Relaxed structures: Pm-3m Ti3AlC(100) on P4/nmm BiOCl(001)

4 cells of Ti3AlC(100) on 5 of BiOCl(001), with [001] along [120]; the film is strained by +4.5% and +4.5% in the plane and −2.2% along its normal. The learned potential PET-MAD placed the film on the substrate, for up to three pairs of terminations. DFT then relaxed up to 6 Å on each side of the interface, with the rest of the substrate held and the rest of the film rigid, and the same atoms of each slab alone.

The interface (12 Al, 30 Bi, 12 C, 30 Cl, 30 O and 36 Ti atoms), relaxed in r2SCAN+rVV10:
150
Lattice="3.8929 7.7858 0 -7.7858 3.8929 0 0 0 46.08" pbc="T T F"
Cl -5.84 3.897 6.791
Cl -1.947 3.897 6.791
Cl 1.946 3.897 6.791
Cl -1.947 7.79 6.791
Cl 1.946 7.79 6.791
Bi -0.005 1.946 8.166
Bi -3.898 5.839 8.166
Bi -0.005 5.839 8.166
Bi -3.898 9.732 8.166
Bi -0.005 9.732 8.166
O -0.001 0.004 9.421
O -1.948 1.949 9.419
O -3.894 3.897 9.421
O -0.001 3.897 9.421
O -5.841 5.842 9.419
O -1.948 5.842 9.419
O 1.945 5.842 9.419
O -3.894 7.79 9.421
O -0.001 7.79 9.421
O -1.948 9.735 9.419
Bi -5.841 3.898 10.669
Bi -1.949 3.898 10.669
Bi 1.944 3.898 10.669
Bi -1.949 7.79 10.669
Bi 1.944 7.79 10.669
Cl -3.893 1.946 12.009
Cl 0 1.947 12.009
Cl -3.893 5.839 12.009
Cl 0 5.839 12.009
Cl -3.893 9.732 12.009
Cl -5.839 3.893 14.184
Cl -1.947 3.893 14.184
Cl 1.947 3.893 14.184
Cl -1.947 7.786 14.184
Cl 1.947 7.786 14.184
Bi -3.893 1.946 15.514
Bi 0 1.947 15.514
Bi -3.893 5.839 15.514
Bi 0 5.839 15.514
Bi -3.893 9.732 15.514
O 0 0 16.772
O -1.947 1.946 16.772
O -3.893 3.893 16.772
O 0 3.893 16.772
O -5.839 5.839 16.772
O -1.947 5.839 16.772
O 1.947 5.839 16.772
O -3.893 7.786 16.772
O 0 7.786 16.772
O -1.946 9.732 16.772
Bi -5.839 3.893 18.03
Bi -1.947 3.893 18.03
Bi 1.947 3.893 18.03
Bi -1.947 7.786 18.03
Bi 1.947 7.786 18.03
Cl -3.893 1.946 19.36
Cl 0 1.947 19.36
Cl -3.893 5.839 19.36
Cl 0 5.839 19.36
Cl -3.893 9.732 19.36
Cl -5.839 3.893 21.535
Cl -1.947 3.893 21.535
Cl 1.947 3.893 21.535
Cl -1.947 7.786 21.535
Cl 1.947 7.786 21.535
Bi -3.893 1.947 22.826
Bi -0.002 1.969 22.834
Bi -3.915 5.839 22.834
Bi 0.022 5.841 22.834
Bi -3.892 9.711 22.834
O 0.001 0 24.08
O -1.947 1.971 24.101
O -3.917 3.893 24.101
O 0.008 3.928 24.12
O -5.874 5.847 24.12
O -1.946 5.839 24.08
O 1.981 5.831 24.12
O -3.901 7.752 24.12
O 0.024 7.786 24.101
O -1.947 9.708 24.101
Bi -5.865 3.882 25.294
Bi -1.957 3.919 25.293
Bi -1.935 7.76 25.293
Bi 1.973 7.797 25.293
Bi 1.946 3.893 25.363
Cl -3.893 1.947 26.783
Cl -0.14 2.105 26.787
Cl -4.051 5.7 26.787
Cl 0.159 5.98 26.787
Cl -3.753 9.574 26.787
Ti -0.725 2.946 29.149
Ti -4.89 5.118 29.149
Ti 0.995 6.571 29.149
Ti -3.165 8.741 29.149
Al -3.893 1.951 29.261
Al 0 0.004 29.432
Al -1.947 5.844 29.432
Al 1.947 3.897 29.464
Ti -1.99 0.994 31.078
Ti -5.795 2.906 31.078
C -0.968 2.919 31.142
Ti -2.937 3.853 31.077
C -4.862 4.875 31.142
C 0.969 6.811 31.142
Ti -0.956 7.834 31.078
C -2.925 8.767 31.142
Ti -0.031 4.882 31.219
Ti -6.824 5.813 31.219
Ti 2.932 5.875 31.219
Ti -3.862 6.805 31.22
Al 0 0.005 33.2
Al -3.893 1.951 33.183
Ti -1.067 2.889 33.178
Al 1.947 3.897 33.209
Ti -4.83 4.777 33.178
Al -1.946 5.844 33.2
Ti 0.938 6.911 33.178
Ti -2.826 8.798 33.178
Ti -1.945 0.978 35.211
Ti 0.971 1.95 35.212
Ti -5.837 2.924 35.211
C -0.973 2.926 35.23
Ti -2.922 3.896 35.212
C -4.866 4.873 35.23
Ti 0.002 4.871 35.211
Ti 2.918 5.843 35.212
Ti -3.891 6.817 35.211
C 0.973 6.819 35.23
Ti -0.975 7.789 35.212
C -2.92 8.765 35.23
Ti -0.974 2.923 37.24
Ti -4.867 4.87 37.24
Ti 0.972 6.816 37.24
Ti -2.921 8.763 37.24
Al 0.001 0.009 37.259
Al -3.892 1.955 37.259
Al 1.947 3.902 37.259
Al -1.946 5.848 37.259
Ti -1.948 0.975 39.086
Ti 0.974 1.951 39.082
Ti -5.841 2.922 39.086
Ti -2.919 3.897 39.082
Ti -0.002 4.868 39.086
Ti 2.921 5.844 39.082
Ti -3.895 6.814 39.086
Ti -0.972 7.79 39.082
C -0.973 2.924 39.368
C -4.866 4.87 39.368
C 0.974 6.817 39.368
C -2.919 8.763 39.368

The strained slab of Pm-3m Ti3AlC(100) alone (12 Al, 12 C and 36 Ti atoms), relaxed in r2SCAN+rVV10:
60
Lattice="3.8929 7.7858 0 -7.7858 3.8929 0 0 0 24" pbc="T T F"
Ti -0.973 2.924 6.876
Ti -4.869 4.87 6.876
Ti 0.975 6.816 6.876
Ti -2.921 8.761 6.876
Al 0 0.004 7.047
Al -3.893 1.951 7.047
Al 1.947 3.898 7.048
Al -1.946 5.844 7.047
Ti -1.947 0.977 8.9
Ti 0.973 1.951 8.901
Ti -5.839 2.924 8.9
C -0.973 2.924 8.86
Ti -2.919 3.897 8.9
C -4.866 4.871 8.86
Ti 0 4.87 8.901
Ti 2.92 5.845 8.901
Ti -3.892 6.817 8.901
C 0.973 6.816 8.86
Ti -0.973 7.791 8.9
C -2.92 8.764 8.86
Al 0 0.005 10.918
Al -3.893 1.951 10.918
Ti -0.974 2.924 10.895
Al 1.947 3.898 10.918
Ti -4.865 4.87 10.895
Al -1.946 5.844 10.918
Ti 0.973 6.818 10.895
Ti -2.918 8.764 10.895
Ti -1.944 0.978 12.924
Ti 0.972 1.95 12.926
Ti -5.837 2.925 12.924
C -0.973 2.926 12.943
Ti -2.921 3.897 12.926
C -4.866 4.873 12.943
Ti 0.002 4.871 12.924
Ti 2.918 5.843 12.926
Ti -3.891 6.818 12.924
C 0.974 6.819 12.943
Ti -0.975 7.79 12.926
C -2.919 8.766 12.943
Al 0.001 0.009 14.972
Al -3.892 1.955 14.972
Ti -0.974 2.924 14.954
Al 1.947 3.902 14.972
Ti -4.867 4.87 14.954
Al -1.946 5.848 14.972
Ti 0.973 6.817 14.954
Ti -2.92 8.763 14.954
Ti -1.948 0.975 16.799
Ti 0.975 1.951 16.796
Ti -5.841 2.922 16.799
Ti -2.918 3.898 16.796
Ti -0.002 4.868 16.799
Ti 2.921 5.844 16.796
Ti -3.895 6.815 16.799
Ti -0.972 7.791 16.796
C -0.973 2.924 17.081
C -4.865 4.871 17.081
C 0.974 6.817 17.081
C -2.919 8.764 17.081

The interface (12 Al, 30 Bi, 12 C, 30 Cl, 30 O and 36 Ti atoms), relaxed in r2SCAN+rVV10:
150
Lattice="3.8929 7.7858 0 -7.7858 3.8929 0 0 0 46.08" pbc="T T F"
Cl -5.84 3.897 6.828
Cl -1.947 3.897 6.828
Cl 1.946 3.897 6.828
Cl -1.947 7.79 6.828
Cl 1.946 7.79 6.828
Bi -0.005 1.946 8.203
Bi -3.898 5.839 8.203
Bi -0.005 5.839 8.203
Bi -3.898 9.732 8.203
Bi -0.005 9.732 8.203
O -0.001 0.004 9.458
O -1.948 1.949 9.456
O -3.894 3.897 9.458
O -0.001 3.897 9.458
O -5.841 5.842 9.456
O -1.948 5.842 9.456
O 1.945 5.842 9.456
O -3.894 7.79 9.458
O -0.001 7.79 9.458
O -1.948 9.735 9.456
Bi -5.841 3.898 10.706
Bi -1.949 3.898 10.706
Bi 1.944 3.898 10.706
Bi -1.949 7.79 10.706
Bi 1.944 7.79 10.706
Cl -3.893 1.946 12.046
Cl 0 1.947 12.046
Cl -3.893 5.839 12.046
Cl 0 5.839 12.046
Cl -3.893 9.732 12.046
Cl -5.839 3.893 14.22
Cl -1.947 3.893 14.22
Cl 1.947 3.893 14.22
Cl -1.947 7.786 14.22
Cl 1.947 7.786 14.22
Bi -3.893 1.946 15.551
Bi 0 1.947 15.551
Bi -3.893 5.839 15.551
Bi 0 5.839 15.551
Bi -3.893 9.732 15.551
O 0 0 16.809
O -1.947 1.946 16.809
O -3.893 3.893 16.809
O 0 3.893 16.809
O -5.839 5.839 16.809
O -1.947 5.839 16.809
O 1.947 5.839 16.809
O -3.893 7.786 16.809
O 0 7.786 16.809
O -1.946 9.732 16.809
Bi -5.839 3.893 18.067
Bi -1.947 3.893 18.067
Bi 1.947 3.893 18.067
Bi -1.947 7.786 18.067
Bi 1.947 7.786 18.067
Cl -3.893 1.946 19.397
Cl 0 1.947 19.397
Cl -3.893 5.839 19.397
Cl 0 5.839 19.397
Cl -3.893 9.732 19.397
Cl -5.839 3.893 21.572
Cl -1.947 3.893 21.572
Cl 1.947 3.893 21.572
Cl -1.947 7.786 21.572
Cl 1.947 7.786 21.572
Bi -3.893 1.947 22.841
Bi 0.009 1.943 22.879
Bi -3.89 5.849 22.879
Bi -0.003 5.831 22.879
Bi -3.902 9.736 22.878
O -1.959 1.927 24.128
O -0.011 3.85 24.144
O -3.874 3.881 24.128
O -5.796 5.829 24.144
O 1.904 5.851 24.144
O -3.883 7.829 24.144
O -0.019 7.799 24.128
O -1.934 9.752 24.128
O 0 0 24.161
O -1.947 5.84 24.161
Bi -5.818 3.904 25.349
Bi -1.936 3.872 25.35
Bi -1.958 7.808 25.349
Bi 1.925 7.775 25.349
Bi 1.946 3.893 25.423
Cl 0.202 1.803 26.724
Cl -0.144 5.638 26.724
Cl -3.749 6.041 26.723
Cl -4.094 9.876 26.723
Cl -3.891 1.946 27.689
Ti 0.899 1.954 29.181
C -1.011 3.044 29.167
C -4.99 4.825 29.166
Ti 0.011 4.94 29.181
Ti -3.9 6.735 29.181
C 1.101 6.85 29.166
C -2.878 8.632 29.166
Ti -4.789 9.721 29.181
Ti -2.001 1.032 29.507
Ti -2.978 3.835 29.507
Ti -0.91 7.84 29.507
Ti -1.889 10.643 29.507
Al -1.945 5.838 31.247
Al -5.838 7.784 31.173
Al -3.891 11.677 31.247
Ti -0.855 2.973 31.268
Ti -4.92 4.981 31.268
Ti 1.031 6.694 31.268
Ti -3.034 8.701 31.268
Al 0.002 9.73 31.391
Ti -5.872 2.936 33.276
C -0.967 2.913 33.294
Ti -2.899 3.925 33.276
C -4.859 4.869 33.294
C 0.97 6.807 33.294
Ti -0.99 7.749 33.276
Ti 1.983 8.738 33.276
C -2.922 8.763 33.294
Ti 0.027 4.848 33.372
Ti 2.905 5.812 33.372
Ti -6.795 5.861 33.372
Ti -3.915 6.827 33.372
Al 0.001 0 35.343
Al -3.892 1.946 35.343
Ti -0.97 2.916 35.34
Al 1.947 3.892 35.343
Ti -4.863 4.862 35.34
Al -1.946 5.839 35.343
Ti 0.976 6.809 35.34
Ti -2.917 8.755 35.34
Ti -2.918 3.89 37.348
Ti 0 4.86 37.348
Ti -6.811 5.836 37.348
Ti -3.893 6.807 37.348
Ti -0.972 7.783 37.348
Ti 1.947 8.753 37.348
Ti -4.865 9.729 37.348
Ti -1.946 10.7 37.348
C -0.973 2.914 37.387
C -4.866 4.861 37.387
C 0.973 6.807 37.387
C -2.92 8.753 37.387
Al -1.946 5.837 39.186
Al -5.838 7.783 39.186
Al 0.001 9.73 39.186
Al -3.892 11.676 39.186
Ti -0.973 2.916 39.334
Ti -4.866 4.863 39.334
Ti 0.973 6.809 39.334
Ti -2.92 8.756 39.334

The strained slab of Pm-3m Ti3AlC(100) alone (12 Al, 12 C and 36 Ti atoms), relaxed in r2SCAN+rVV10:
60
Lattice="3.8929 7.7858 0 -7.7858 3.8929 0 0 0 24" pbc="T T F"
C -0.969 2.917 6.854
C -4.862 4.864 6.854
C 0.978 6.81 6.854
C -2.915 8.757 6.854
Ti -1.942 0.97 7.134
Ti -5.835 2.917 7.134
Ti -2.915 3.89 7.134
Ti 0.004 4.863 7.134
Ti -6.808 5.837 7.133
Ti -3.889 6.81 7.134
Ti -0.968 7.783 7.134
Ti -4.862 9.729 7.133
Al -3.889 1.944 8.995
Ti -0.969 2.917 9.005
Al -7.782 3.89 8.995
Ti -4.862 4.863 9.005
Al -1.942 5.837 8.995
Ti 0.978 6.809 9.005
Al -5.835 7.783 8.995
Ti -2.915 8.756 9.005
C -0.969 2.918 11.042
C -4.862 4.864 11.042
C 0.978 6.81 11.042
C -2.915 8.757 11.042
Ti -1.942 0.97 11.069
Ti -5.834 2.917 11.069
Ti -2.915 3.89 11.069
Ti 0.005 4.863 11.069
Ti -6.808 5.836 11.069
Ti -3.888 6.81 11.069
Ti -0.969 7.783 11.069
Ti -4.862 9.729 11.069
Al -3.889 1.946 13.089
Ti -0.967 2.915 13.086
Al -7.782 3.892 13.089
Ti -4.86 4.862 13.086
Al -1.943 5.838 13.089
Ti 0.979 6.808 13.086
Al -5.836 7.785 13.089
Ti -2.914 8.755 13.086
C -0.97 2.914 15.133
Ti -2.916 3.89 15.095
C -4.863 4.86 15.133
Ti 0.003 4.86 15.095
Ti -6.808 5.836 15.095
Ti -3.89 6.806 15.095
C 0.976 6.807 15.133
Ti -0.969 7.783 15.095
C -2.917 8.753 15.133
Ti 1.95 8.753 15.095
Ti -4.862 9.729 15.095
Ti -1.943 10.699 15.095
Al -1.943 5.836 16.933
Al -5.836 7.783 16.933
Al 0.004 9.729 16.933
Al -3.889 11.676 16.933
Ti -0.97 2.916 17.081
Ti -4.863 4.862 17.081
Ti 0.976 6.809 17.081
Ti -2.917 8.755 17.081
